Relaxed structures: F-43m BP(100) on C2/c GdNbO4(110)

6 cells of BP(100) on 2 of GdNbO4(110), with [011] along [1-10]; the film is strained by +3.2% and −1.9% in the plane and −0.2% along its normal. The learned potential PET-MAD placed the film on the substrate, for up to three pairs of terminations. DFT then relaxed up to 6 Å on each side of the interface, with the rest of the substrate held and the rest of the film rigid, and the same atoms of each slab alone.

The interface (60 B, 16 Gd, 16 Nb, 64 O and 60 P atoms), relaxed in r2SCAN+rVV10:
216
Lattice="-2.3486 6.1138 0 -7.8414 -6.1138 0 0 0 56" pbc="T T F"
O -6.197 -0.032 7.548
O -1.101 -0.032 7.548
Gd -7.646 -1.77 8.014
Gd -2.551 -1.77 8.014
O -6.821 -3.855 8.124
O -4.074 2.259 8.124
O -6.539 2.837 8.458
O -1.444 2.837 8.458
Nb -7.978 -5.205 8.794
Nb -5.232 0.909 8.794
O -8.979 -0.415 9.124
O -3.884 -0.415 9.124
O -6.532 -1.724 9.799
O -3.785 4.39 9.799
Nb -5.327 -3.182 9.969
Nb -2.581 2.932 9.969
O -6.339 1.056 10.384
O -1.244 1.056 10.384
O -6.493 -4.421 10.841
O -3.746 1.692 10.841
O -9.238 -2.451 11.194
O -4.143 -2.451 11.194
Gd -7.935 -0.452 11.241
Gd -2.84 -0.452 11.241
Gd -8.106 -4.032 12.443
Gd -5.359 2.081 12.443
O -6.803 -2.061 12.478
O -4.057 4.053 12.478
O -9.518 -0.102 12.875
O -4.423 -0.102 12.875
O -6.97 0.532 13.181
O -1.875 0.533 13.181
Nb -5.573 -1.406 13.689
Nb -2.827 4.708 13.689
O -4.38 -2.799 13.95
O -1.633 3.314 13.95
O -6.966 -4.013 14.447
O -4.219 2.101 14.447
Nb -8.121 0.708 14.708
Nb -3.026 0.708 14.708
O -6.724 -1.231 15.216
O -1.629 -1.231 15.216
O -9.271 -0.596 15.522
O -4.176 -0.596 15.522
Gd -8.32 -2.781 15.974
O -6.927 1.371 15.961
O -1.832 1.371 15.961
Gd -5.573 3.333 15.974
O -7.165 -4.375 17.22
Gd -5.772 -0.223 17.207
Gd -0.677 -0.223 17.207
O -4.418 1.738 17.22
O -4.82 -2.408 17.659
O -2.074 3.706 17.659
O -7.368 -1.773 17.965
O -4.621 4.34 17.965
Nb -5.971 -3.712 18.473
Nb -3.225 2.402 18.473
O -7.126 1.009 18.734
O -2.031 1.009 18.734
O -9.712 -0.205 19.23
O -4.617 -0.205 19.23
Nb -8.518 -1.598 19.491
Nb -3.424 -1.598 19.491
O -7.122 -3.537 19.999
O -4.375 2.577 19.999
O -4.574 -2.902 20.305
O -1.828 3.212 20.305
O -2.231 -0.915 20.744
Gd -5.98 1.018 20.747
Gd -0.872 1.041 20.741
O -7.341 -0.949 20.771
O -9.898 -0.579 21.938
O -4.781 -0.629 21.897
Gd -6.149 -2.537 22.037
Gd -3.392 3.593 21.989
O -2.396 1.436 22.509
O -7.503 1.371 22.552
O -4.96 2.043 22.604
O -7.69 -4.088 22.777
Nb -8.777 0.087 23.232
Nb -3.629 0.075 23.158
O -2.32 -1.175 23.507
O -7.482 -1.197 23.619
O -2.264 3.557 24.029
O -5.023 -2.611 24.111
Nb -1.126 2.024 24.229
Nb -6.008 2.141 24.224
O -4.944 0.309 24.495
O -7.568 -5.779 24.715
O -4.856 3.017 25.226
Gd -6.176 -1.272 25.502
O -2.427 0.821 25.529
Gd -3.44 4.726 25.462
O -7.047 1.045 25.658
O -8.208 -3.076 25.823
B -2.609 0.428 26.817
B -8.619 -2.425 26.942
B -7.152 1.626 26.894
P -4.194 -0.495 27.668
P -2.5 3.416 27.833
P -5.671 2.437 27.866
P -6.331 -4.733 28.02
P -7.272 -1.579 28.002
P -0.998 0.483 27.983
B -3.735 -2.071 28.92
B -4.914 0.94 28.926
B -1.854 1.95 29.039
B -3.002 4.96 29.028
B -6.733 -3.135 29.093
B -7.939 -0.104 29.099
P -2.218 -1.633 30.107
P -3.407 1.429 30.118
P -8.231 -3.636 30.226
P -5.202 -2.587 30.153
P -9.407 -0.63 30.235
P -6.382 0.424 30.152
B -2.808 -0.101 31.246
B -7.647 -5.189 31.308
B -8.815 -2.132 31.34
B -5.815 -1.097 31.293
B -6.959 1.973 31.259
B -3.979 2.963 31.256
P -6.125 -4.666 32.418
P -7.304 -1.612 32.445
P -4.304 -0.597 32.42
P -1.314 0.417 32.424
P -5.472 2.462 32.42
P -2.489 3.471 32.434
B -6.724 -3.145 33.547
B -3.719 -2.126 33.547
B -7.898 -0.088 33.547
B -4.893 0.931 33.547
B -1.888 1.95 33.547
B -3.062 5.007 33.547
P -8.227 -3.654 34.688
P -5.221 -2.635 34.688
P -2.216 -1.616 34.688
P -9.401 -0.597 34.688
P -6.396 0.422 34.688
P -3.39 1.441 34.688
B -7.64 -5.183 35.806
B -8.814 -2.126 35.806
B -5.809 -1.107 35.806
B -2.803 -0.088 35.806
B -6.983 1.95 35.806
B -3.978 2.969 35.806
P -6.137 -4.673 36.947
P -7.311 -1.616 36.947
P -4.306 -0.597 36.947
P -1.301 0.422 36.947
P -5.48 2.46 36.947
P -2.475 3.479 36.947
B -6.724 -3.145 38.065
B -3.719 -2.126 38.065
B -7.898 -0.088 38.065
B -4.893 0.931 38.065
B -1.888 1.95 38.065
B -3.062 5.007 38.065
P -8.227 -3.654 39.206
P -5.221 -2.635 39.206
P -2.216 -1.616 39.206
P -9.401 -0.597 39.206
P -6.396 0.422 39.206
P -3.39 1.441 39.206
B -7.64 -5.183 40.324
B -8.814 -2.126 40.324
B -5.809 -1.107 40.324
B -2.803 -0.088 40.324
B -6.983 1.95 40.324
B -3.978 2.969 40.324
P -6.137 -4.673 41.466
P -7.311 -1.616 41.466
P -4.306 -0.597 41.466
P -1.301 0.422 41.466
P -5.48 2.46 41.466
P -2.475 3.479 41.466
B -6.724 -3.145 42.583
B -3.719 -2.126 42.583
B -7.898 -0.088 42.583
B -4.893 0.931 42.583
B -1.888 1.95 42.583
B -3.062 5.007 42.583
P -8.227 -3.654 43.725
P -5.221 -2.635 43.725
P -2.216 -1.616 43.725
P -9.401 -0.597 43.725
P -6.396 0.422 43.725
P -3.39 1.441 43.725
B -7.639 -5.183 44.843
B -8.813 -2.125 44.836
B -5.808 -1.107 44.843
B -2.803 -0.087 44.836
B -6.983 1.951 44.836
B -3.977 2.969 44.843
P -6.127 -4.673 45.976
P -7.321 -1.614 45.976
P -4.296 -0.597 45.976
P -1.31 0.423 45.976
P -5.49 2.461 45.976
P -2.466 3.479 45.976
B -6.726 -3.145 47.104
B -3.719 -2.123 47.11
B -7.898 -0.086 47.11
B -4.895 0.931 47.104
B -1.888 1.952 47.11
B -3.064 5.007 47.104
P -8.265 -3.544 48.318
P -5.184 -2.751 48.316
P -2.255 -1.506 48.318
P -9.364 -0.713 48.316
P -6.434 0.532 48.318
P -3.353 1.325 48.316
B -7.644 -5.187 48.57
B -5.813 -1.112 48.57
B -3.982 2.964 48.57

The strained slab of F-43m BP(100) alone (60 B and 60 P atoms), relaxed in r2SCAN+rVV10:
120
Lattice="-2.3486 6.1138 0 -7.8414 -6.1138 0 0 0 34.56" pbc="T T F"
B -8.786 -2.14 6.836
B -2.776 -0.102 6.836
B -6.955 1.936 6.836
P -6.262 -4.736 7.016
P -7.13 -1.584 7.016
P -4.431 -0.661 7.016
P -1.12 0.454 7.016
P -5.299 2.492 7.016
P -2.6 3.415 7.016
B -6.696 -3.16 8.242
B -3.691 -2.141 8.232
B -7.871 -0.103 8.232
B -4.865 0.915 8.242
B -1.861 1.934 8.232
B -3.033 4.992 8.242
P -8.198 -3.671 9.371
P -5.194 -2.649 9.371
P -2.187 -1.633 9.371
P -9.374 -0.611 9.372
P -6.367 0.405 9.372
P -3.364 1.427 9.372
B -7.611 -5.198 10.493
B -8.786 -2.141 10.491
B -5.781 -1.123 10.492
B -2.775 -0.103 10.491
B -6.955 1.935 10.491
B -3.95 2.954 10.493
P -6.109 -4.688 11.633
P -7.283 -1.632 11.633
P -4.279 -0.612 11.632
P -1.272 0.406 11.633
P -5.452 2.444 11.633
P -2.447 3.464 11.633
B -6.696 -3.16 12.753
B -3.691 -2.141 12.753
B -7.87 -0.103 12.753
B -4.865 0.916 12.753
B -1.86 1.935 12.753
B -3.034 4.992 12.753
P -8.198 -3.669 13.895
P -5.193 -2.65 13.895
P -2.188 -1.631 13.895
P -9.373 -0.612 13.895
P -6.367 0.407 13.895
P -3.362 1.426 13.895
B -7.611 -5.198 15.012
B -8.786 -2.141 15.012
B -5.78 -1.122 15.012
B -2.775 -0.103 15.012
B -6.955 1.935 15.012
B -3.949 2.954 15.012
P -6.109 -4.688 16.154
P -7.283 -1.631 16.154
P -4.278 -0.612 16.154
P -1.272 0.407 16.154
P -5.452 2.445 16.154
P -2.447 3.464 16.154
B -6.696 -3.16 17.271
B -3.691 -2.141 17.271
B -7.87 -0.103 17.271
B -4.865 0.916 17.271
B -1.86 1.935 17.271
B -3.034 4.992 17.271
P -8.198 -3.669 18.413
P -5.193 -2.65 18.413
P -2.188 -1.631 18.413
P -9.373 -0.612 18.413
P -6.367 0.407 18.413
P -3.362 1.426 18.413
B -7.611 -5.198 19.53
B -8.786 -2.141 19.53
B -5.78 -1.122 19.53
B -2.775 -0.103 19.53
B -6.955 1.935 19.53
B -3.949 2.954 19.53
P -6.109 -4.688 20.672
P -7.283 -1.631 20.672
P -4.278 -0.612 20.672
P -1.272 0.407 20.672
P -5.452 2.445 20.672
P -2.447 3.464 20.672
B -6.696 -3.16 21.79
B -3.691 -2.141 21.79
B -7.87 -0.103 21.79
B -4.865 0.916 21.79
B -1.86 1.935 21.79
B -3.034 4.992 21.79
P -8.198 -3.669 22.931
P -5.193 -2.65 22.931
P -2.188 -1.631 22.931
P -9.373 -0.612 22.931
P -6.367 0.407 22.931
P -3.362 1.426 22.931
B -7.611 -5.198 24.049
B -8.785 -2.14 24.043
B -5.78 -1.122 24.049
B -2.775 -0.102 24.043
B -6.954 1.936 24.043
B -3.949 2.954 24.049
P -6.099 -4.688 25.182
P -7.293 -1.629 25.183
P -4.268 -0.612 25.182
P -1.282 0.409 25.183
P -5.462 2.446 25.183
P -2.437 3.464 25.182
B -6.697 -3.16 26.311
B -3.69 -2.138 26.317
B -7.87 -0.1 26.317
B -4.866 0.916 26.311
B -1.859 1.938 26.317
B -3.035 4.992 26.311
P -8.237 -3.558 27.525
P -5.156 -2.766 27.522
P -2.227 -1.521 27.525
P -9.335 -0.728 27.522
P -6.406 0.517 27.525
P -3.325 1.31 27.522
B -7.616 -5.202 27.776
B -5.785 -1.126 27.776
B -3.954 2.949 27.776

The interface (60 B, 16 Gd, 16 Nb, 64 O and 60 P atoms), relaxed in r2SCAN+rVV10:
216
Lattice="-2.3486 6.1138 0 -7.8414 -6.1138 0 0 0 56" pbc="T T F"
O -6.197 -0.032 6.862
O -1.101 -0.032 6.862
Gd -7.646 -1.77 7.328
Gd -2.551 -1.77 7.328
O -6.821 -3.855 7.439
O -4.074 2.259 7.439
O -6.539 2.837 7.772
O -1.444 2.837 7.772
Nb -7.978 -5.205 8.109
Nb -5.232 0.909 8.109
O -8.979 -0.415 8.438
O -3.884 -0.415 8.438
O -6.532 -1.724 9.113
O -3.785 4.39 9.113
Nb -5.327 -3.182 9.284
Nb -2.581 2.932 9.284
O -6.339 1.056 9.698
O -1.244 1.056 9.698
O -6.493 -4.421 10.155
O -3.746 1.692 10.155
O -9.238 -2.451 10.508
O -4.143 -2.451 10.508
Gd -7.935 -0.452 10.556
Gd -2.84 -0.452 10.556
Gd -8.106 -4.032 11.757
O -6.803 -2.061 11.792
Gd -5.359 2.081 11.757
O -4.057 4.053 11.792
O -9.518 -0.102 12.19
O -4.423 -0.102 12.19
O -6.97 0.532 12.496
O -1.875 0.533 12.496
Nb -5.573 -1.406 13.004
Nb -2.827 4.708 13.004
O -4.38 -2.799 13.265
O -1.633 3.314 13.265
O -6.966 -4.013 13.761
O -4.219 2.101 13.761
Nb -8.121 0.708 14.023
Nb -3.026 0.708 14.023
O -6.724 -1.231 14.531
O -1.629 -1.231 14.531
O -9.271 -0.596 14.837
O -4.176 -0.596 14.837
Gd -8.32 -2.781 15.288
O -6.927 1.371 15.275
O -1.832 1.371 15.275
Gd -5.573 3.333 15.288
O -7.165 -4.375 16.534
Gd -5.772 -0.223 16.521
Gd -0.677 -0.223 16.521
O -4.418 1.738 16.534
O -4.82 -2.408 16.973
O -2.074 3.706 16.973
O -7.368 -1.773 17.279
O -4.621 4.34 17.279
Nb -5.971 -3.712 17.787
Nb -3.225 2.402 17.787
O -7.126 1.009 18.048
O -2.031 1.009 18.048
O -9.712 -0.205 18.545
O -4.617 -0.205 18.545
Nb -8.518 -1.598 18.806
Nb -3.424 -1.598 18.806
O -7.122 -3.537 19.314
O -4.375 2.577 19.314
O -4.574 -2.902 19.62
O -1.828 3.212 19.62
O -2.225 -0.913 20.043
O -7.333 -0.953 20.078
Gd -5.988 1.01 20.083
Gd -0.864 1.048 20.053
O -9.907 -0.569 21.266
O -4.802 -0.615 21.273
Gd -3.444 3.593 21.254
Gd -6.155 -2.539 21.369
O -7.57 1.384 21.807
O -2.438 1.412 21.757
O -4.986 2.031 22.04
O -7.785 -4.024 22.089
Nb -8.771 0.095 22.559
Nb -3.646 0.089 22.555
O -2.515 -1.394 22.786
O -7.516 -1.245 22.918
O -2.321 3.604 23.275
O -5.075 -2.665 23.528
Nb -1.247 2.098 23.534
Nb -6.026 2.138 23.664
O -5.025 0.241 23.867
O -7.667 -5.775 23.962
O -2.361 0.732 24.19
O -7.322 0.886 24.687
Gd -3.655 4.843 24.719
O -4.905 2.862 24.836
Gd -6.311 -1.342 24.878
O -8.017 -2.988 25.078
P -8.193 0.806 26.141
P -1.516 2.904 26.069
P -3.714 -1.099 26.39
B -5.586 -4.204 27.648
B -7.243 0.065 27.638
B -2.957 -2.215 27.738
B -1.194 2.141 27.745
B -1.83 3.915 27.7
B -3.884 0.184 27.753
P -5.571 0.104 28.639
P -3.591 3.998 28.614
P -7.303 -4.086 28.651
P -4.307 -3.172 28.673
P -8.461 -1.051 28.675
P -2.479 1.051 28.7
B -4.933 -1.545 29.735
B -7.811 -2.541 29.818
B -1.841 -0.522 29.767
B -9.158 0.457 29.801
B -6.037 1.535 29.885
B -3.118 2.511 29.854
P -3.394 -1.038 30.885
P -7.6 0.995 30.935
P -1.546 3.047 30.927
P -6.376 -2.042 30.972
P -0.398 -0.029 30.978
P -4.569 2.028 31.019
B -5.806 -3.587 32.072
B -6.988 -0.516 32.073
B -3.976 0.479 32.072
B -0.986 1.517 32.07
B -5.165 3.567 32.077
B -2.148 4.555 32.074
P -7.316 -4.092 33.213
P -4.311 -3.073 33.213
P -8.491 -1.035 33.213
P -5.486 -0.016 33.213
P -2.48 1.003 33.213
P -3.655 4.06 33.213
B -7.904 -2.564 34.33
B -4.899 -1.545 34.33
B -1.893 -0.526 34.33
B -9.078 0.493 34.33
B -6.073 1.512 34.33
B -3.068 2.531 34.33
P -6.401 -2.054 35.472
P -3.396 -1.035 35.472
P -0.391 -0.016 35.472
P -7.575 1.003 35.472
P -4.57 2.022 35.472
P -1.565 3.041 35.472
B -5.814 -3.583 36.59
B -6.988 -0.526 36.59
B -3.983 0.493 36.59
B -0.978 1.512 36.59
B -5.157 3.55 36.59
B -2.152 4.569 36.59
P -7.316 -4.092 37.731
P -4.311 -3.073 37.731
P -8.491 -1.035 37.731
P -5.486 -0.016 37.731
P -2.48 1.003 37.731
P -3.655 4.06 37.731
B -7.904 -2.564 38.849
B -4.899 -1.545 38.849
B -1.893 -0.526 38.849
B -9.078 0.493 38.849
B -6.073 1.512 38.849
B -3.068 2.531 38.849
P -6.401 -2.054 39.99
P -3.396 -1.035 39.99
P -0.391 -0.016 39.99
P -7.575 1.003 39.99
P -4.57 2.022 39.99
P -1.565 3.041 39.99
B -5.814 -3.583 41.108
B -6.988 -0.526 41.108
B -3.983 0.493 41.108
B -0.978 1.512 41.108
B -5.157 3.55 41.108
B -2.152 4.569 41.108
P -7.316 -4.092 42.249
P -4.311 -3.073 42.249
P -8.491 -1.035 42.249
P -5.486 -0.016 42.249
P -2.48 1.003 42.249
P -3.655 4.06 42.249
B -7.904 -2.564 43.367
B -4.899 -1.545 43.367
B -1.893 -0.526 43.367
B -9.078 0.493 43.367
B -6.073 1.512 43.367
B -3.068 2.531 43.367
P -6.401 -2.055 44.523
P -3.396 -1.036 44.491
P -0.39 -0.017 44.523
P -7.575 1.002 44.491
P -4.57 2.021 44.523
P -1.565 3.04 44.491
B -5.797 -3.623 45.623
B -7.006 -0.488 45.623
B -3.966 0.453 45.623
B -0.995 1.55 45.623
B -5.175 3.588 45.623
B -2.135 4.529 45.623
P -7.317 -4.09 46.77
P -4.313 -3.073 46.803
P -8.492 -1.036 46.803
P -5.486 -0.015 46.77
P -2.482 1.002 46.803
P -3.655 4.061 46.77
B -7.465 -2.412 47.749
B -5.338 -1.694 47.747
B -1.454 -0.374 47.749
B -9.517 0.344 47.747
B -5.634 1.664 47.749
B -3.507 2.382 47.747
P -6.401 -2.052 49.226
P -0.391 -0.014 49.226
P -4.57 2.024 49.226

The strained slab of F-43m BP(100) alone (60 B and 60 P atoms), relaxed in r2SCAN+rVV10:
120
Lattice="-2.3486 6.1138 0 -7.8414 -6.1138 0 0 0 36" pbc="T T F"
P -4.019 -1.274 6.601
P -8.198 0.764 6.601
P -2.188 2.802 6.601
B -5.741 -4.028 7.891
B -3.055 -2.188 7.904
B -7.234 -0.15 7.904
B -3.909 0.048 7.891
B -1.224 1.888 7.903
B -2.079 4.124 7.89
P -7.41 -4.064 8.903
P -4.365 -3.174 8.938
P -8.544 -1.136 8.938
P -5.579 0.012 8.903
P -2.533 0.902 8.938
P -3.748 4.088 8.903
B -4.992 -1.586 10.033
B -9.172 0.452 10.032
B -3.161 2.49 10.033
B -7.921 -2.584 10.107
B -1.91 -0.546 10.108
B -6.09 1.492 10.107
P -6.447 -2.082 11.237
P -3.46 -1.069 11.189
P -0.437 -0.043 11.237
P -7.641 0.968 11.189
P -4.616 1.994 11.237
P -1.63 3.006 11.189
B -5.865 -3.621 12.333
B -7.048 -0.549 12.333
B -4.034 0.455 12.333
B -1.037 1.488 12.333
B -5.217 3.526 12.333
B -2.203 4.531 12.333
P -7.373 -4.123 13.475
P -4.367 -3.104 13.475
P -8.547 -1.066 13.475
P -5.542 -0.047 13.475
P -2.537 0.972 13.475
P -3.711 4.029 13.475
B -7.96 -2.595 14.592
B -4.955 -1.576 14.592
B -1.949 -0.557 14.592
B -9.134 0.462 14.592
B -6.129 1.481 14.592
B -3.124 2.5 14.592
P -6.457 -2.085 15.734
P -3.452 -1.066 15.734
P -0.447 -0.047 15.734
P -7.632 0.972 15.734
P -4.626 1.991 15.734
P -1.621 3.01 15.734
B -5.87 -3.614 16.851
B -7.044 -0.557 16.851
B -4.039 0.462 16.851
B -1.034 1.481 16.851
B -5.213 3.519 16.851
B -2.208 4.538 16.851
P -7.373 -4.123 17.993
P -4.367 -3.104 17.993
P -8.547 -1.066 17.993
P -5.542 -0.047 17.993
P -2.537 0.972 17.993
P -3.711 4.029 17.993
B -7.96 -2.595 19.11
B -4.955 -1.576 19.11
B -1.949 -0.557 19.11
B -9.134 0.462 19.11
B -6.129 1.481 19.11
B -3.124 2.5 19.11
P -6.457 -2.085 20.252
P -3.452 -1.066 20.252
P -0.447 -0.047 20.252
P -7.632 0.972 20.252
P -4.626 1.991 20.252
P -1.621 3.01 20.252
B -5.87 -3.614 21.369
B -7.044 -0.557 21.369
B -4.039 0.462 21.369
B -1.034 1.481 21.369
B -5.213 3.519 21.369
B -2.208 4.538 21.369
P -7.373 -4.123 22.511
P -4.367 -3.104 22.511
P -8.547 -1.066 22.511
P -5.542 -0.047 22.511
P -2.537 0.972 22.511
P -3.711 4.029 22.511
B -7.96 -2.595 23.628
B -4.955 -1.576 23.628
B -1.949 -0.557 23.628
B -9.134 0.462 23.628
B -6.129 1.481 23.628
B -3.124 2.5 23.628
P -6.457 -2.086 24.785
P -3.452 -1.067 24.752
P -0.446 -0.048 24.785
P -7.632 0.971 24.752
P -4.626 1.99 24.785
P -1.621 3.009 24.752
B -5.853 -3.654 25.884
B -7.062 -0.519 25.884
B -4.022 0.422 25.884
B -1.052 1.519 25.884
B -5.231 3.557 25.884
B -2.191 4.498 25.884
P -7.373 -4.121 27.032
P -5.542 -0.045 27.032
P -3.712 4.03 27.032
P -4.369 -3.104 27.065
P -8.548 -1.066 27.065
P -2.538 0.972 27.065
B -7.521 -2.443 28.011
B -5.394 -1.724 28.009
B -1.51 -0.405 28.011
B -9.573 0.314 28.009
B -5.69 1.633 28.011
B -3.563 2.352 28.009
P -6.457 -2.083 29.487
P -0.447 -0.045 29.487
P -4.626 1.993 29.487
